Relaxed structures: Cmcm YSi(010) on F-43m BN(110)

5 cells of YSi(010) on 9 of BN(110), with [100] along [1-1-2]; the film is strained by +3.4% and −2.2% in the plane and −0.1% along its normal. The learned potential PET-MAD placed the film on the substrate, for up to three pairs of terminations. DFT then relaxed up to 6 Å on each side of the interface, with the rest of the substrate held and the rest of the film rigid, and the same atoms of each slab alone.

The strained slab of Cmcm YSi(010) alone (30 Si and 30 Y atoms), relaxed in r2SCAN+rVV10:
60
Lattice="2.5531 3.6106 0 -15.3184 10.8317 0 0 0 26.88" pbc="T T F"
Y -0.376 2.232 6.806
Y -3.439 4.398 6.806
Y -6.503 6.564 6.806
Y -9.567 8.731 6.806
Y -12.63 10.897 6.806
Si -0.631 5.12 7.364
Si -3.695 7.287 7.363
Si -6.758 9.453 7.363
Si -9.822 11.619 7.364
Si -12.886 13.786 7.363
Si 0.9 4.037 8.983
Si -2.163 6.203 8.982
Si -5.227 8.369 8.983
Si -8.291 10.536 8.982
Si -11.354 12.702 8.983
Y -1.908 3.314 9.653
Y -4.971 5.481 9.653
Y -8.036 7.647 9.653
Y -11.099 9.813 9.653
Y -14.163 11.98 9.653
Y 0.9 4.035 11.966
Y -2.164 6.202 11.966
Y -5.228 8.368 11.966
Y -8.291 10.534 11.966
Y -11.355 12.701 11.966
Si -1.907 3.313 12.638
Si -4.971 5.479 12.638
Si -8.034 7.646 12.638
Si -11.098 9.812 12.638
Si -14.162 11.979 12.638
Si -0.376 2.231 14.244
Si -3.439 4.397 14.244
Si -6.503 6.564 14.244
Si -9.567 8.73 14.244
Si -12.63 10.896 14.244
Y -0.631 5.119 14.915
Y -3.695 7.285 14.915
Y -6.759 9.451 14.915
Y -9.822 11.618 14.915
Y -12.886 13.784 14.915
Y -0.378 2.23 17.21
Y -3.442 4.396 17.21
Y -6.506 6.562 17.21
Y -9.569 8.729 17.21
Y -12.633 10.895 17.21
Si -0.634 5.121 17.907
Si -3.697 7.288 17.907
Si -6.761 9.454 17.907
Si -9.825 11.62 17.907
Si -12.888 13.787 17.907
Si 0.899 4.04 19.492
Si -2.164 6.206 19.492
Si -5.228 8.373 19.492
Si -8.292 10.539 19.492
Si -11.355 12.705 19.492
Y -1.911 3.318 20.071
Y -4.975 5.485 20.071
Y -8.039 7.651 20.071
Y -11.102 9.818 20.071
Y -14.166 11.984 20.071
